Relaxed crystal structures

Sn18Ge5 (I-43m), relaxed in r2SCAN:
{"group": "I-43m", "cell": {"a": 11.758}, "sites": [["Ge", "2a", 0, 0, 0], ["Ge", "8c", 0.3739, 0.3739, 0.3739], ["Sn", "12d", 0.25, 0.5, 0], ["Sn", "24g", 0.4147, 0.4147, 0.1555]]}

Sn2Ge (P43212), relaxed in r2SCAN:
{"group": "P4_32_12", "cell": {"a": 6.501, "c": 7.876}, "sites": [["Ge", "4a", 0.0965, 0.0965, 0], ["Sn", "8b", 0.1861, 0.3605, 0.2521]]}

Sn17Ge2 (P1), relaxed in r2SCAN:
{"group": "P1", "cell": {"a": 8.937, "b": 8.927, "c": 8.887, "alpha": 79.05, "beta": 77.37, "gamma": 78.36}, "sites": [["Sn", "1a", 0.2608, 0.0278, 0.7948], ["Sn", "1a", 0.6291, 0.3362, 0.0275], ["Sn", "1a", 0.9556, 0.6687, 0.3552], ["Ge", "1a", 0.0837, 0.309, 0.7414], ["Sn", "1a", 0.4405, 0.6237, 0.0825], ["Sn", "1a", 0.7693, 0.954, 0.4129], ["Ge", "1a", 0.9326, 0.3582, 0.013], ["Sn", "1a", 0.2622, 0.7002, 0.3706], ["Sn", "1a", 0.5906, 0.0183, 0.7048], ["Sn", "1a", 0.9781, 0.1745, 0.3039], ["Sn", "1a", 0.3034, 0.4981, 0.6531], ["Sn", "1a", 0.6556, 0.8331, -0.014], ["Sn", "1a", 0.2649, 0.0128, 0.42], ["Sn", "1a", 0.5998, 0.3316, 0.7144], ["Sn", "1a", 0.939, 0.6487, 0.0449], ["Sn", "1a", 0.5583, 0.0469, 0.2025], ["Sn", "1a", 0.8923, 0.3834, 0.5309], ["Sn", "1a", 0.2285, 0.709, 0.8724], ["Sn", "1a", 0.2625, 0.2036, 0.0523]]}

Sn17Ge2 (P1), no spin, relaxed in r2SCAN:
{"group": "P1", "cell": {"a": 8.98, "b": 8.891, "c": 9.062, "alpha": 78.14, "beta": 76.3, "gamma": 78.36}, "sites": [["Ge", "1a", 0.2608, 0.0278, 0.7948], ["Sn", "1a", 0.5942, 0.3412, 0.0013], ["Sn", "1a", 0.9404, 0.6757, 0.3292], ["Sn", "1a", 0.0977, 0.3007, 0.6935], ["Sn", "1a", 0.4226, 0.6366, 0.0492], ["Sn", "1a", 0.7359, 0.9503, 0.3984], ["Sn", "1a", 0.9137, 0.3626, -0.0084], ["Sn", "1a", 0.2455, 0.7235, 0.3313], ["Sn", "1a", 0.5645, 0.0306, 0.6863], ["Sn", "1a", 0.96, 0.1591, 0.2876], ["Sn", "1a", 0.3049, 0.529, 0.6114], ["Sn", "1a", 0.6435, 0.8435, -0.0409], ["Ge", "1a", 0.2443, 0.0196, 0.3677], ["Sn", "1a", 0.5886, 0.3453, 0.6843], ["Sn", "1a", 0.9292, 0.6714, 0.0194], ["Sn", "1a", 0.5345, 0.0458, 0.1832], ["Sn", "1a", 0.883, 0.3806, 0.493], ["Sn", "1a", 0.2188, 0.7322, 0.8372], ["Sn", "1a", 0.2478, 0.1879, 0.0307]]}

Sn4Ge25 (I-4), relaxed in r2SCAN:
{"group": "I-4", "cell": {"a": 9.057, "c": 17.138}, "sites": [["Sn", "8g", 0.168, 0.0826, 0.0671], ["Ge", "8g", 0.4044, 0.2025, -0.0029], ["Ge", "8g", 0.3951, 0.1996, 0.3332], ["Ge", "8g", 0.4084, 0.2014, 0.6667], ["Ge", "8g", 0.1961, 0.0977, 0.4148], ["Ge", "8g", 0.2037, 0.1052, 0.7481], ["Ge", "4e", 0, 0, 0.3311], ["Ge", "4f", 0, 0.5, 0.0853], ["Ge", "2d", 0, 0.5, 0.75]]}

Sn4Si25 (I-4), no spin, relaxed in r2SCAN:
{"group": "I-4", "cell": {"a": 8.601, "c": 16.923}, "sites": [["Sn", "8g", 0.1629, 0.0773, 0.0807], ["Si", "8g", 0.3962, 0.2006, -0.0039], ["Si", "8g", 0.3849, 0.1939, 0.3281], ["Si", "8g", 0.4111, 0.194, 0.6694], ["Si", "8g", 0.1987, 0.0927, 0.4158], ["Si", "8g", 0.2057, 0.1033, 0.7464], ["Si", "4e", 0, 0, 0.3329], ["Si", "4f", 0, 0.5, 0.0843], ["Si", "2d", 0, 0.5, 0.75]]}

Sn8Ge (P1), relaxed in r2SCAN:
{"group": "P1", "cell": {"a": 8.869, "b": 8.868, "c": 8.805, "alpha": 78.61, "beta": 77.98, "gamma": 78.26}, "sites": [["Sn", "1a", 0.2608, 0.0378, 0.7948], ["Sn", "1a", 0.6252, 0.3553, 0.1191], ["Sn", "1a", 0.9421, 0.6869, 0.4553], ["Ge", "1a", 0.0891, 0.3159, 0.8526], ["Sn", "1a", 0.4355, 0.6417, 0.1761], ["Sn", "1a", 0.7688, 0.9811, 0.5057], ["Ge", "1a", 0.9272, 0.3655, 0.1172], ["Sn", "1a", 0.255, 0.6992, 0.4675], ["Sn", "1a", 0.5833, 0.0341, 0.7968], ["Sn", "1a", 0.9792, 0.1993, 0.4], ["Sn", "1a", 0.2993, 0.514, 0.7596], ["Sn", "1a", 0.6479, 0.8527, 0.0826], ["Sn", "1a", 0.263, 0.0174, 0.4744], ["Sn", "1a", 0.5983, 0.346, 0.8073], ["Sn", "1a", 0.9321, 0.662, 0.1408], ["Sn", "1a", 0.5565, 0.0683, 0.2953], ["Sn", "1a", 0.8954, 0.3968, 0.6375], ["Sn", "1a", 0.218, 0.7368, 0.9663]]}

Sn17Ge2 (P1), relaxed in r2SCAN:
{"group": "P1", "cell": {"a": 6.465, "b": 6.496, "c": 18.103, "alpha": 84.7, "beta": 99.83, "gamma": 120.99}, "sites": [["Sn", "1a", 0.466, 0.233, 0], ["Sn", "1a", 0.3171, 0.5573, 0.0379], ["Sn", "1a", 0.8845, 0.344, 0.1087], ["Sn", "1a", 0.6787, 0.8624, 0.1581], ["Sn", "1a", 0.928, 0.628, 0.2266], ["Sn", "1a", 0.4306, 0.8526, 0.2757], ["Sn", "1a", 0.6891, 0.3109, 0.3429], ["Sn", "1a", 0.4656, 0.5437, 0.392], ["Ge", "1a", 0.0449, 0.3334, 0.4498], ["Sn", "1a", 0.8578, 0.8694, 0.4979], ["Ge", "1a", 0.0927, 0.621, 0.5457], ["Sn", "1a", 0.5679, 0.8551, 0.6031], ["Sn", "1a", 0.8456, 0.336, 0.6554], ["Sn", "1a", 0.6151, 0.5398, 0.7149], ["Sn", "1a", 0.1735, 0.2984, 0.7759], ["Sn", "1a", 0.9464, 0.8259, 0.8376], ["Sn", "1a", 0.2962, 0.6738, 0.878], ["Sn", "1a", 0.9357, 0.8801, -0.0035], ["Sn", "1a", 0.7426, 0.1558, 0.901]]}

Sn17Ge2 (P1), relaxed in HSEsol:
{"group": "P1", "cell": {"a": 8.834, "b": 8.812, "c": 8.769, "alpha": 78.86, "beta": 77.27, "gamma": 78.36}, "sites": [["Sn", "1a", 0.2608, 0.0278, 0.7948], ["Sn", "1a", 0.6235, 0.3382, 0.0367], ["Sn", "1a", 0.9539, 0.6705, 0.3647], ["Ge", "1a", 0.0828, 0.311, 0.7515], ["Sn", "1a", 0.4385, 0.6264, 0.0928], ["Sn", "1a", 0.77, 0.9571, 0.4217], ["Ge", "1a", 0.9274, 0.3588, 0.0238], ["Sn", "1a", 0.26, 0.7011, 0.3807], ["Sn", "1a", 0.5898, 0.0207, 0.7135], ["Sn", "1a", 0.9786, 0.1776, 0.3106], ["Sn", "1a", 0.3015, 0.5005, 0.6649], ["Sn", "1a", 0.6532, 0.8358, 0.996], ["Sn", "1a", 0.2625, 0.0139, 0.4272], ["Sn", "1a", 0.5976, 0.3336, 0.7227], ["Sn", "1a", 0.9359, 0.6498, 0.0549], ["Sn", "1a", 0.5577, 0.0479, 0.2131], ["Sn", "1a", 0.8918, 0.3836, 0.5397], ["Sn", "1a", 0.2263, 0.71, 0.8842], ["Sn", "1a", 0.2649, 0.2058, 0.0531]]}
